Relaxed surfaces of RhRu3 (P-3m1)

Miller indices refer to the conventional cell with roughly a = 5.4 Å, c = 15.0 Å. A slab's termination, or an adsorbate's site, needn't be the most stable one. Unless it was free, the lattice is the bulk crystal's, which may come from another functional.

A (0001) slab (7 Rh and 21 Ru atoms), relaxed in r2SCAN:
28
Lattice="5.3971 0 0 -2.6986 4.674 0 0 0 27.2586" pbc="T T F"
Rh 0 1.559 7.23
Rh -1.348 3.894 7.23
Rh 1.348 3.894 7.23
Ru 2.699 1.558 7.331
Ru 0 0 9.356
Ru -1.321 2.354 9.366
Ru 1.321 2.354 9.366
Ru 0 4.641 9.366
Ru 0 1.551 11.445
Ru 2.699 1.558 11.439
Ru -1.356 3.899 11.445
Ru 1.356 3.899 11.445
Rh 0 0 13.629
Ru 2.699 0 13.629
Ru -1.349 2.337 13.629
Ru 1.349 2.337 13.629
Ru 1.343 0.775 15.814
Ru 4.054 0.775 15.814
Ru 0 3.116 15.819
Ru 2.699 3.123 15.814
Ru 0 0 17.902
Ru 2.699 0.033 17.893
Ru 1.378 2.321 17.893
Ru 4.019 2.321 17.893
Ru 0 3.116 19.927
Rh 1.35 0.78 20.028
Rh 4.047 0.78 20.028
Rh 2.699 3.115 20.028
